Relaxed structures from a DFT study of an N dangling bond (backed by two Si and one Ga) near the interface of Si3N4 on the polar faces of GaN

They can include metastable forms and reference structures, such as a clean host or a free molecule. Learned potentials proposed many of the starting structures, and made any amorphous part.

A reaction's end (Ga75H22N146Si50, charge +1), relaxed in r2SCAN:
293
Lattice="11.4786 0 0 -0.4415 11.4701 0 -0.2932 -0.2245 23.9293" pbc="T T T"
H 7.241 10.301 0.026
N 10.16 1.23 0.448
N 0.033 6.628 0.548
N 9.183 4.402 0.691
N 1.686 0.432 0.843
N 6.992 1.965 0.799
N 3.839 2.713 0.843
N 0.762 3.564 0.842
N 6.13 4.98 0.766
N 2.167 8.856 0.835
N 10.539 9.634 0.786
N 4.302 11.091 0.786
N 3.057 5.776 0.867
N 8.304 7.354 0.93
N 5.265 8.078 0.897
N 7.417 10.403 1.015
Ga 8.737 2.498 1.254
Ga 10.134 7.839 1.35
Ga 9.232 10.971 1.318
Ga 0.403 1.677 1.362
Ga 5.692 3.171 1.411
Ga 10.95 4.873 1.423
Ga 4.751 6.262 1.416
Ga 1.785 7.029 1.368
Ga 0.842 10.182 1.387
Ga 6.53 0.274 1.45
Ga 3.372 0.901 1.458
Ga 2.583 4.086 1.468
Ga 7.845 5.56 1.462
Ga 3.917 9.338 1.495
Ga 6.998 8.614 1.561
N 0.355 1.742 3.34
N 8.796 2.505 3.273
N 10.967 4.833 3.344
N 10.106 7.847 3.314
N 9.22 10.938 3.299
N 6.533 0.198 3.404
N 3.474 0.949 3.409
N 5.654 3.261 3.372
N 2.57 4.003 3.411
N 7.875 5.55 3.383
N 4.815 6.317 3.388
N 1.693 7.09 3.355
N 3.91 9.365 3.415
N 0.815 10.124 3.364
N 7.003 8.613 3.466
Ga 1.681 0.452 3.985
Ga 10.091 1.238 3.99
Ga 7.013 1.998 3.959
Ga 3.902 2.735 4.027
Ga 0.803 3.51 3.997
Ga 9.21 4.268 3.982
Ga 6.102 5.03 4.02
Ga 3.025 5.808 3.982
Ga -0.051 6.603 4.016
Ga 8.351 7.335 4.015
Ga 2.122 8.863 4.02
Ga 10.53 9.648 3.973
Ga 7.456 10.429 4.004
Ga 5.23 8.084 4.056
Ga 4.344 11.159 4.054
N 7.008 1.991 5.934
N 9.215 4.277 5.937
N 10.528 9.649 5.937
N 1.687 0.46 5.962
N 10.093 1.226 5.958
N 3.903 2.745 5.981
N 0.809 3.512 5.956
N 6.116 5.034 5.965
N 3.023 5.807 5.953
N -0.065 6.584 5.968
N 8.344 7.346 5.96
N 5.228 8.098 5.994
N 2.131 8.877 5.974
N 7.454 10.417 5.959
N 4.343 11.163 6.001
Ga 6.561 0.212 6.594
Ga 3.446 0.968 6.616
Ga 0.379 1.734 6.618
Ga 8.763 2.495 6.584
Ga 5.674 3.246 6.591
Ga 2.577 4.024 6.594
Ga 10.979 4.79 6.587
Ga 7.885 5.555 6.562
Ga 4.787 6.302 6.595
Ga 1.713 7.087 6.59
Ga 10.102 7.88 6.595
Ga 7.005 8.628 6.572
Ga 3.897 9.374 6.605
Ga 0.808 10.155 6.611
Ga 9.215 10.915 6.604
N 8.76 2.501 8.542
N 5.667 3.241 8.549
N 10.993 4.793 8.546
N 7.882 5.568 8.505
N 4.794 6.292 8.548
N 1.72 7.091 8.544
N 6.999 8.631 8.521
N 6.55 0.2 8.56
N 3.445 0.971 8.578
N 0.389 1.731 8.598
N 2.578 4.019 8.559
N 10.11 7.907 8.552
N 3.897 9.362 8.551
N 0.816 10.154 8.59
N 9.214 10.914 8.569
Ga 9.206 4.303 9.126
Ga -0.058 6.602 9.124
Ga 8.334 7.357 9.115
Ga 5.239 8.087 9.132
Ga 10.086 1.232 9.191
Ga 6.995 1.983 9.186
Ga 3.899 2.753 9.212
Ga 0.834 3.515 9.233
Ga 6.133 5.02 9.155
Ga 3.023 5.797 9.18
Ga 2.138 8.872 9.197
Ga 7.443 10.402 9.181
Ga 4.322 11.15 9.166
Ga 1.706 0.449 9.274
Ga 10.542 9.685 9.268
N 8.349 7.38 11.037
N 10.064 1.247 11.135
N 9.204 4.346 11.057
N 6.146 4.991 11.114
N 3.015 5.798 11.142
N -0.058 6.638 11.062
N 5.25 8.053 11.076
N 4.279 11.104 11.107
N 6.994 1.967 11.161
N 3.896 2.76 11.178
N 0.831 3.529 11.241
N 2.151 8.849 11.177
N 7.429 10.399 11.154
N 1.716 0.43 11.266
N 10.549 9.745 11.313
Ga 10.965 4.863 11.649
Ga 6.478 0.162 11.713
Ga 8.775 2.568 11.697
Ga 7.878 5.626 11.715
Ga 4.81 6.26 11.701
Ga 1.692 7.068 11.704
Ga 10.09 7.904 11.717
Ga 7.004 8.594 11.697
Ga 3.946 9.298 11.733
Ga 5.671 3.223 11.773
Ga 3.489 0.964 11.86
Ga 0.347 1.713 11.852
Ga 2.605 4.042 11.913
Ga 9.122 11.008 11.862
Ga 0.911 10.112 11.98
H 3.746 1.108 13.445
H 0.207 1.522 13.39
N 6.094 -0.015 13.546
N 8.954 2.95 13.552
N 10.819 5.193 13.599
N 8.104 5.786 13.635
N 4.996 6.122 13.607
N 10.029 7.823 13.627
N 7.002 8.286 13.591
N 4.087 8.712 13.746
N 2.904 4.361 13.819
N 1.496 7.037 13.765
N 9.023 -0.01 13.931
N 5.553 3.142 13.864
H -0.012 4.506 14.028
H 1.974 6.128 13.953
N 1.496 9.719 13.965
H 6.523 3.395 14.093
Si 9.149 4.565 14.09
H 4.319 9.657 14.101
Si 8.415 7.427 14.155
Si 5.517 7.619 14.201
Si -0.264 6.809 14.3
Si 4.55 4.664 14.364
H 0.444 2.633 14.461
Si 2.457 8.384 14.514
H 9.317 10.958 14.48
Si 5.591 1.319 14.575
Si 6.956 11.169 14.615
Si 8.834 1.707 14.709
N 0.546 3.374 15.161
N 7.25 1.373 15.267
Si 2.168 3.874 15.292
Si 0.872 10.555 15.263
N 1.521 0.763 15.491
N 10.658 10.618 15.694
N 3.365 2.716 15.827
N 9.21 4.322 15.754
N 4.652 0.439 15.9
N 10.092 1.817 15.912
N 5.709 7.643 15.911
N 8.485 7.866 15.857
N 6.591 10.169 15.926
N -0.383 6.782 16.028
N 4.699 4.823 16.089
Si 10.608 3.438 16.188
N 2.826 8.027 16.17
Si -0.108 0.781 16.285
Si 3.016 1.151 16.272
H 9.044 5.104 16.375
N 1.946 5.251 16.39
Si 7.051 8.589 16.45
Si 9.804 7.583 16.92
Si 4.396 7.917 16.917
N 1.287 9.993 16.9
Si 5.277 10.858 16.926
Si 4.531 3.326 16.977
H 6.424 2.058 17.069
Si 3.443 5.385 17.21
Si 0.496 5.729 17.177
Si -0.362 10.184 17.32
N 4.252 9.566 17.534
N 11.076 4.193 17.621
Si 2.518 9.156 17.626
N 5.686 2.348 17.716
H 6.817 6.032 17.839
N 2.582 1.342 17.915
N -0.138 0.305 18.009
N 10.306 8.903 17.959
N 9.401 6.42 18.094
N 4.064 6.687 18.106
N 6.852 0.113 18.176
N 3.48 3.984 18.185
N 7.092 8.761 18.158
H 2.046 0.597 18.337
N 0.608 6.735 18.595
H 8.729 2.127 18.691
Si 7.928 5.977 18.804
Si 2.668 2.712 18.938
Si 7.373 10.355 18.89
N 9.648 2.192 19.122
Si 10.062 3.872 19.067
Si 5.903 1.265 19.158
N 8.358 4.412 19.343
N 2.11 8.837 19.347
Si 10.367 0.674 19.431
Si 10.569 6.5 19.386
N 8.982 10.663 19.509
Si 6.508 8.116 19.729
Si 10.109 9.286 19.665
Si 4.283 6.265 19.837
N 4.975 -0.083 19.953
N 1.303 3.014 19.971
Si 1.608 7.254 19.956
N 3.829 2.28 20.103
N 10.934 4.964 20.081
N 5.428 4.888 20.162
N 2.57 5.846 20.275
N 7.501 6.849 20.252
N 9.9 7.757 20.329
N 4.898 7.913 20.275
N 6.643 9.745 20.324
N 6.404 2.461 20.37
Si 7.119 4.023 20.445
N 2.143 0.31 20.508
Si 1.13 4.639 20.624
N -0.026 9.878 20.611
Si 1.72 10.055 20.597
Si 3.777 0.726 20.8
Si 4.897 3.355 20.757
Si 4.782 9.726 20.813
N 10.991 0.925 21.142
Si 1.131 1.585 21.064
H -0.385 10.694 21.127
Si 8.695 7.359 21.483
H 0.17 8.222 21.529
N 0.708 7.356 21.567
N 3.138 9.868 21.685
Si 7.261 10.087 21.927
N 8.363 0.278 22.151
N 7.363 4.293 22.179
N 0.777 4.82 22.329
N 8.206 8.738 22.325
N 4.514 3.629 22.412
N 9.549 6.016 22.368
N 5.53 10.139 22.411
H 7.563 0.819 22.502
N 4.079 0.933 22.474
Si 9.802 1.251 22.51
N 1.676 2.292 22.543
N 10.121 3.026 22.523
H 5.491 6.112 22.561
Si -0.16 6.228 22.659
Si 8.969 4.387 22.845
Si 5.784 4.716 22.947
Si 4.052 10.822 22.968
Si 3.428 2.398 23.053
Si 0.381 3.344 23.05
H 1.933 8.63 23.742
H 10.176 9.394 23.694
H 7.955 7.284 23.849
H 5.01 7.908 23.806

A reaction's end (Ga75H22N146Si50, charge +1), relaxed in r2SCAN under constraints:
293
Lattice="11.4786 0 0 -0.4415 11.4701 0 -0.2932 -0.2245 23.9293" pbc="T T T"
H 7.232 10.293 0.025
N 10.153 1.229 0.441
N 0.026 6.626 0.544
N 9.175 4.401 0.686
N 1.679 0.43 0.839
N 6.985 1.963 0.794
N 3.831 2.712 0.84
N 0.755 3.563 0.837
N 6.122 4.977 0.763
N 2.161 8.853 0.83
N 10.532 9.632 0.781
N 4.294 11.091 0.784
N 3.05 5.773 0.863
N 8.296 7.351 0.927
N 5.257 8.076 0.894
N 7.409 10.4 1.012
Ga 8.73 2.495 1.248
Ga 10.126 7.837 1.345
Ga 9.225 10.969 1.312
Ga 6.523 0.272 1.447
Ga 0.395 1.675 1.356
Ga 5.685 3.167 1.409
Ga 10.943 4.871 1.419
Ga 4.744 6.259 1.414
Ga 1.778 7.026 1.363
Ga 0.835 10.179 1.382
Ga 3.364 0.9 1.456
Ga 2.576 4.083 1.465
Ga 7.837 5.557 1.458
Ga 3.91 9.336 1.491
Ga 6.991 8.611 1.559
N 0.349 1.737 3.334
N 8.789 2.5 3.267
N 10.961 4.828 3.339
N 10.099 7.842 3.308
N 9.213 10.933 3.293
N 6.527 0.193 3.401
N 3.467 0.944 3.406
N 5.648 3.255 3.37
N 2.564 3.998 3.409
N 7.867 5.544 3.378
N 4.808 6.311 3.386
N 1.687 7.085 3.351
N 3.903 9.36 3.412
N 0.808 10.118 3.358
N 6.995 8.608 3.463
Ga 1.674 0.446 3.98
Ga 10.084 1.232 3.985
Ga 7.007 1.992 3.957
Ga 3.895 2.73 4.026
Ga 0.796 3.504 3.992
Ga 9.203 4.262 3.976
Ga 6.096 5.025 4.018
Ga 3.018 5.802 3.98
Ga -0.059 6.598 4.01
Ga 8.344 7.329 4.011
Ga 2.115 8.857 4.016
Ga 10.523 9.642 3.967
Ga 7.449 10.423 4
Ga 5.223 8.078 4.053
Ga 4.338 11.153 4.051
N 7.003 1.982 5.932
N 9.208 4.268 5.929
N 10.52 9.642 5.93
N 1.681 0.451 5.956
N 10.085 1.218 5.952
N 3.898 2.736 5.982
N 0.804 3.503 5.951
N 6.11 5.025 5.964
N 3.017 5.798 5.952
N -0.072 6.577 5.96
N 8.335 7.336 5.955
N 5.221 8.088 5.991
N 2.124 8.868 5.97
N 7.447 10.408 5.955
N 4.338 11.153 5.998
Ga 6.555 0.203 6.592
Ga 3.439 0.956 6.611
Ga 0.372 1.723 6.612
Ga 8.759 2.489 6.583
Ga 5.671 3.237 6.588
Ga 2.57 4.014 6.591
Ga 10.972 4.781 6.577
Ga 7.881 5.545 6.56
Ga 4.781 6.292 6.592
Ga 1.705 7.078 6.586
Ga 10.094 7.872 6.588
Ga 6.999 8.619 6.569
Ga 3.89 9.365 6.601
Ga 0.799 10.145 6.605
Ga 9.208 10.907 6.599
N 8.759 2.495 8.541
N 5.667 3.23 8.549
N 10.987 4.782 8.529
N 7.88 5.555 8.502
N 4.789 6.279 8.55
N 1.711 7.077 8.542
N 10.098 7.896 8.541
N 6.99 8.62 8.518
N 3.889 9.35 8.548
N 6.544 0.19 8.56
N 3.439 0.954 8.575
N 0.382 1.718 8.59
N 2.572 4.006 8.563
N 0.807 10.141 8.583
N 9.206 10.903 8.563
Ga 9.211 4.297 9.139
Ga -0.075 6.586 9.119
Ga 8.326 7.345 9.113
Ga 5.231 8.076 9.129
Ga 10.08 1.219 9.19
Ga 6.999 1.972 9.184
Ga 3.899 2.732 9.191
Ga 0.813 3.506 9.222
Ga 6.135 5.01 9.154
Ga 3.017 5.788 9.171
Ga 2.128 8.86 9.189
Ga 7.439 10.39 9.179
Ga 4.318 11.134 9.165
Ga 1.696 0.434 9.27
Ga 10.533 9.671 9.263
N -0.082 6.631 11.042
N 8.331 7.367 11.031
N 10.062 1.232 11.131
N 9.224 4.342 11.063
N 6.15 4.98 11.117
N 5.235 8.036 11.075
N 4.277 11.082 11.108
N 7 1.956 11.161
N 3.906 2.728 11.171
N 0.819 3.511 11.225
N 3.007 5.781 11.155
N 2.141 8.832 11.169
N 7.422 10.386 11.152
N 1.706 0.406 11.261
N 10.538 9.732 11.298
Ga 6.478 0.151 11.711
Ga 8.789 2.568 11.704
Ga 10.979 4.869 11.745
Ga 7.895 5.61 11.735
Ga 4.816 6.245 11.697
Ga 1.653 7.059 11.679
Ga 10.066 7.894 11.719
Ga 6.993 8.581 11.693
Ga 3.931 9.277 11.733
Ga 5.681 3.212 11.753
Ga 2.598 3.993 11.794
Ga 3.478 0.927 11.858
Ga 0.339 1.696 11.853
Ga 9.117 10.995 11.865
Ga 0.891 10.084 11.976
H 3.7 1.091 13.433
H 0.228 1.534 13.393
N 6.103 -0.004 13.545
N 8.992 2.967 13.543
N 10.904 5.249 13.629
N 8.12 5.771 13.647
N 4.987 6.107 13.617
N 9.952 7.912 13.629
N 6.96 8.277 13.585
H 2.645 5.425 13.735
N 1.397 6.965 13.725
N 4.036 8.659 13.745
N 2.917 4.436 13.849
N 9.029 -0.009 13.921
N 5.57 3.143 13.872
H 1.218 5.936 13.853
N 1.465 9.632 13.968
H 6.555 3.388 14.059
Si 9.287 4.602 14.067
H 4.223 9.602 14.127
Si 8.372 7.425 14.151
Si 5.49 7.62 14.204
Si -0.388 6.832 14.281
H 0.412 2.735 14.409
Si 4.655 4.655 14.417
Si 2.405 8.279 14.521
H 9.327 10.966 14.473
Si 5.63 1.319 14.587
Si 6.972 11.172 14.613
Si 8.852 1.73 14.698
N 0.565 3.316 15.234
N 7.269 1.38 15.267
Si 0.87 10.515 15.253
Si 2.13 3.876 15.368
N 1.556 0.724 15.453
N 9.208 4.32 15.739
N 10.657 10.635 15.676
N 3.378 2.738 15.782
N 4.664 0.461 15.889
N 10.089 1.819 15.912
N 5.686 7.648 15.91
N 8.452 7.863 15.861
N 6.582 10.173 15.921
N -0.408 6.828 16.025
N 4.732 4.83 16.124
Si -0.081 0.806 16.247
Si 3.026 1.16 16.234
Si 10.605 3.45 16.181
N 2.804 7.993 16.18
H 9.03 5.104 16.352
N 1.947 5.272 16.403
Si 7.03 8.592 16.451
Si 9.777 7.603 16.921
Si 4.378 7.921 16.92
N 1.261 9.971 16.897
Si 5.269 10.862 16.919
Si 4.532 3.325 16.985
H 6.427 2.065 17.075
Si 3.446 5.394 17.23
Si 0.468 5.76 17.161
Si -0.388 10.202 17.305
N 4.224 9.575 17.511
N 11.067 4.221 17.616
Si 2.493 9.149 17.626
N 5.683 2.349 17.718
H 6.803 6.043 17.843
N 2.579 1.361 17.878
N -0.133 0.325 17.99
N 10.273 8.928 17.954
N 9.386 6.438 18.099
N 4.066 6.695 18.118
N 6.838 0.115 18.172
N 3.469 3.978 18.175
N 7.069 8.77 18.158
H 2.035 0.611 18.282
N 0.594 6.756 18.589
H 8.74 2.142 18.651
Si 7.916 5.986 18.804
Si 2.658 2.708 18.932
Si 7.365 10.364 18.888
N 9.646 2.209 19.108
Si 10.056 3.89 19.054
Si 5.894 1.265 19.161
N 8.349 4.421 19.339
N 2.106 8.841 19.349
Si 10.365 0.691 19.409
Si 10.558 6.516 19.385
N 8.973 10.684 19.501
Si 6.499 8.125 19.732
Si 10.097 9.302 19.661
Si 4.277 6.274 19.849
N 4.967 -0.083 19.951
N 1.297 3.018 19.964
Si 1.596 7.26 19.953
N 3.826 2.278 20.09
N 10.927 4.977 20.078
N 5.417 4.891 20.16
N 2.56 5.851 20.267
N 7.491 6.856 20.255
N 9.89 7.774 20.33
N 4.89 7.922 20.283
N 6.638 9.754 20.325
N 6.397 2.464 20.368
Si 7.113 4.026 20.442
N 2.136 0.317 20.493
Si 1.119 4.644 20.617
N -0.035 9.889 20.606
Si 1.71 10.062 20.592
Si 3.769 0.727 20.797
Si 4.889 3.356 20.753
Si 4.773 9.731 20.816
N 10.983 0.934 21.13
Si 1.123 1.59 21.056
H -0.392 10.709 21.117
Si 8.686 7.369 21.482
H 0.16 8.227 21.528
N 0.698 7.361 21.564
N 3.127 9.876 21.684
Si 7.253 10.095 21.927
N 8.355 0.284 22.149
N 7.354 4.295 22.176
N 0.769 4.823 22.324
N 8.195 8.744 22.328
N 4.503 3.63 22.407
N 9.54 6.02 22.365
N 5.521 10.145 22.41
H 7.557 0.824 22.508
N 4.07 0.936 22.47
Si 9.796 1.256 22.5
N 1.668 2.294 22.537
N 10.114 3.03 22.519
H 5.482 6.112 22.561
Si -0.169 6.23 22.654
Si 8.961 4.39 22.84
Si 5.775 4.715 22.944
Si 3.419 2.4 23.05
Si 0.373 3.346 23.045
Si 4.042 10.826 22.967
H 1.927 8.628 23.737
H 10.169 9.392 23.689
H 7.946 7.282 23.846
H 5.002 7.905 23.804

A reaction's end (Ga75H22N146Si50, charge +1), relaxed in r2SCAN:
293
Lattice="11.4786 0 0 -0.4415 11.4701 0 -0.2932 -0.2245 23.9293" pbc="T T T"
H 7.243 10.301 0.027
N 10.16 1.229 0.448
N 0.033 6.628 0.549
N 9.183 4.402 0.691
N 1.686 0.432 0.844
N 6.993 1.965 0.799
N 3.84 2.713 0.843
N 0.762 3.564 0.842
N 6.13 4.979 0.767
N 2.168 8.856 0.835
N 10.54 9.634 0.786
N 4.303 11.091 0.786
N 3.057 5.776 0.868
N 8.304 7.354 0.931
N 5.265 8.078 0.897
N 7.417 10.403 1.016
Ga 8.737 2.498 1.255
Ga 9.233 10.971 1.319
Ga 0.403 1.677 1.363
Ga 5.693 3.171 1.412
Ga 10.95 4.873 1.423
Ga 4.752 6.262 1.416
Ga 1.785 7.029 1.368
Ga 10.135 7.839 1.35
Ga 0.842 10.182 1.388
Ga 6.53 0.274 1.451
Ga 3.372 0.901 1.459
Ga 2.584 4.085 1.468
Ga 7.845 5.559 1.462
Ga 3.917 9.338 1.495
Ga 6.999 8.613 1.561
N 0.356 1.742 3.34
N 8.796 2.505 3.273
N 10.968 4.833 3.344
N 10.107 7.847 3.314
N 9.221 10.938 3.3
N 6.534 0.198 3.405
N 3.474 0.949 3.409
N 5.655 3.261 3.372
N 2.571 4.003 3.412
N 7.875 5.55 3.383
N 4.816 6.317 3.388
N 1.694 7.09 3.356
N 3.91 9.365 3.415
N 0.816 10.124 3.364
N 7.003 8.613 3.466
Ga 1.682 0.451 3.986
Ga 10.092 1.238 3.991
Ga 7.013 1.997 3.96
Ga 3.902 2.735 4.028
Ga 0.803 3.51 3.997
Ga 9.211 4.268 3.982
Ga 6.103 5.03 4.02
Ga 3.025 5.807 3.983
Ga -0.051 6.603 4.016
Ga 8.352 7.335 4.016
Ga 2.123 8.863 4.021
Ga 10.531 9.648 3.973
Ga 7.457 10.428 4.005
Ga 5.23 8.084 4.057
Ga 4.345 11.159 4.055
N 7.008 1.99 5.934
N 9.216 4.277 5.937
N 10.528 9.649 5.937
N 1.688 0.46 5.962
N 10.093 1.226 5.958
N 3.904 2.745 5.981
N 0.81 3.512 5.957
N 6.117 5.034 5.965
N 3.023 5.807 5.953
N -0.064 6.584 5.968
N 8.344 7.345 5.96
N 5.228 8.097 5.994
N 2.131 8.877 5.974
N 7.455 10.416 5.96
N 4.344 11.162 6.002
Ga 6.562 0.212 6.594
Ga 3.446 0.968 6.617
Ga 0.379 1.733 6.619
Ga 8.764 2.495 6.584
Ga 5.675 3.245 6.591
Ga 2.578 4.024 6.594
Ga 10.98 4.789 6.587
Ga 7.886 5.554 6.562
Ga 4.787 6.301 6.595
Ga 1.714 7.087 6.59
Ga 10.103 7.88 6.595
Ga 7.006 8.627 6.572
Ga 3.898 9.374 6.605
Ga 0.808 10.155 6.611
Ga 9.216 10.914 6.604
N 8.76 2.501 8.542
N 5.668 3.241 8.55
N 10.994 4.792 8.547
N 7.883 5.568 8.505
N 4.794 6.292 8.549
N 1.72 7.091 8.544
N 7 8.63 8.521
N 6.55 0.2 8.561
N 3.446 0.971 8.578
N 0.389 1.731 8.598
N 2.579 4.019 8.56
N 10.11 7.907 8.552
N 3.897 9.362 8.551
N 0.816 10.154 8.591
N 9.214 10.914 8.57
Ga 9.206 4.303 9.126
Ga -0.057 6.601 9.124
Ga 8.335 7.357 9.116
Ga 5.239 8.086 9.132
Ga 10.087 1.231 9.191
Ga 6.995 1.982 9.186
Ga 3.899 2.752 9.213
Ga 0.834 3.515 9.234
Ga 6.133 5.02 9.155
Ga 3.024 5.796 9.181
Ga 2.139 8.871 9.197
Ga 7.444 10.402 9.181
Ga 4.323 11.149 9.166
Ga 1.707 0.449 9.274
Ga 10.543 9.684 9.269
N 8.35 7.38 11.038
N 10.065 1.247 11.136
N 9.205 4.346 11.057
N 6.147 4.99 11.115
N 3.016 5.797 11.143
N -0.057 6.638 11.062
N 5.25 8.052 11.076
N 4.28 11.103 11.107
N 6.995 1.966 11.161
N 3.896 2.759 11.179
N 0.831 3.529 11.242
N 2.151 8.849 11.177
N 7.429 10.399 11.155
N 1.716 0.43 11.265
N 10.549 9.745 11.313
Ga 10.965 4.862 11.649
Ga 6.479 0.162 11.714
Ga 8.776 2.567 11.697
Ga 7.879 5.626 11.715
Ga 4.81 6.26 11.701
Ga 1.692 7.067 11.704
Ga 10.09 7.904 11.717
Ga 7.005 8.594 11.698
Ga 3.947 9.298 11.733
Ga 5.671 3.222 11.773
Ga 3.489 0.963 11.86
Ga 0.348 1.712 11.853
Ga 2.606 4.042 11.914
Ga 9.122 11.008 11.862
Ga 0.911 10.112 11.98
H 3.743 1.105 13.444
H 0.21 1.521 13.391
N 6.095 -0.013 13.546
N 8.954 2.95 13.552
N 10.819 5.192 13.599
N 8.104 5.785 13.635
N 4.996 6.121 13.607
N 10.03 7.822 13.628
N 7.002 8.286 13.592
N 4.087 8.712 13.746
N 2.904 4.36 13.819
N 1.496 7.037 13.765
N 9.024 -0.011 13.932
N 5.553 3.141 13.866
H -0.012 4.505 14.028
H 1.974 6.128 13.953
N 1.496 9.719 13.965
H 6.523 3.394 14.094
Si 9.15 4.565 14.09
H 4.319 9.657 14.102
Si 8.416 7.427 14.155
Si 5.518 7.619 14.202
Si -0.264 6.808 14.3
Si 4.55 4.663 14.365
H 0.444 2.633 14.461
Si 2.457 8.384 14.514
H 9.317 10.957 14.481
Si 5.594 1.319 14.577
Si 6.957 11.168 14.616
Si 8.835 1.707 14.709
N 0.547 3.374 15.161
N 7.251 1.373 15.268
Si 2.168 3.874 15.293
Si 0.873 10.554 15.263
N 1.522 0.763 15.492
N 10.658 10.618 15.694
N 3.366 2.716 15.828
N 9.21 4.32 15.754
N 4.654 0.44 15.9
N 10.094 1.817 15.912
N 5.71 7.642 15.911
N 8.485 7.865 15.857
N 6.592 10.169 15.927
N -0.383 6.781 16.029
N 4.7 4.823 16.09
Si 10.608 3.437 16.188
N 2.826 8.026 16.171
Si -0.107 0.781 16.286
Si 3.017 1.151 16.273
H 9.041 5.101 16.375
N 1.946 5.25 16.391
Si 7.051 8.589 16.45
Si 9.804 7.583 16.92
Si 4.397 7.917 16.918
N 1.287 9.993 16.9
Si 5.277 10.858 16.927
Si 4.531 3.326 16.978
H 6.425 2.058 17.071
Si 3.444 5.384 17.211
Si 0.497 5.729 17.177
Si -0.362 10.184 17.32
N 4.252 9.566 17.534
N 11.076 4.193 17.622
Si 2.519 9.156 17.626
N 5.687 2.348 17.717
H 6.818 6.033 17.839
N 2.583 1.341 17.916
N -0.138 0.305 18.01
N 10.306 8.902 17.96
N 9.401 6.42 18.095
N 4.064 6.687 18.106
N 6.853 0.113 18.177
N 3.48 3.983 18.185
N 7.092 8.761 18.159
H 2.048 0.597 18.338
N 0.608 6.735 18.596
H 8.729 2.126 18.693
Si 7.928 5.977 18.804
Si 2.668 2.712 18.939
Si 7.374 10.355 18.891
N 9.648 2.192 19.123
Si 10.061 3.871 19.067
Si 5.904 1.265 19.159
N 8.358 4.412 19.343
N 2.11 8.837 19.348
Si 10.367 0.674 19.431
Si 10.569 6.5 19.387
N 8.982 10.663 19.51
Si 6.508 8.116 19.73
Si 10.11 9.285 19.666
Si 4.283 6.264 19.838
N 4.975 -0.083 19.953
N 1.303 3.013 19.971
Si 1.608 7.254 19.957
N 3.828 2.28 20.104
N 10.934 4.963 20.082
N 5.428 4.887 20.163
N 2.57 5.846 20.276
N 7.501 6.848 20.253
N 9.9 7.757 20.329
N 4.898 7.913 20.276
N 6.643 9.745 20.325
N 6.404 2.461 20.371
Si 7.119 4.023 20.446
N 2.143 0.31 20.508
Si 1.13 4.639 20.624
N -0.026 9.878 20.612
Si 1.72 10.055 20.598
Si 3.777 0.726 20.801
Si 4.897 3.355 20.758
Si 4.782 9.726 20.814
N 10.991 0.924 21.143
Si 1.131 1.585 21.065
H -0.384 10.694 21.127
Si 8.695 7.359 21.483
H 0.17 8.222 21.529
N 0.708 7.355 21.567
N 3.139 9.868 21.685
Si 7.262 10.087 21.927
N 8.364 0.277 22.152
N 7.363 4.293 22.18
N 0.777 4.82 22.329
N 8.206 8.737 22.326
N 4.514 3.629 22.413
N 9.549 6.015 22.369
N 5.53 10.139 22.411
H 7.564 0.817 22.505
N 4.079 0.933 22.475
Si 9.803 1.251 22.51
N 1.677 2.292 22.544
N 10.121 3.026 22.524
H 5.493 6.112 22.562
Si -0.16 6.228 22.66
Si 8.969 4.387 22.845
Si 5.785 4.716 22.948
Si 4.053 10.822 22.968
Si 3.429 2.399 23.053
Si 0.381 3.343 23.051
H 1.934 8.63 23.742
H 10.176 9.395 23.694
H 7.955 7.284 23.85
H 5.01 7.908 23.807
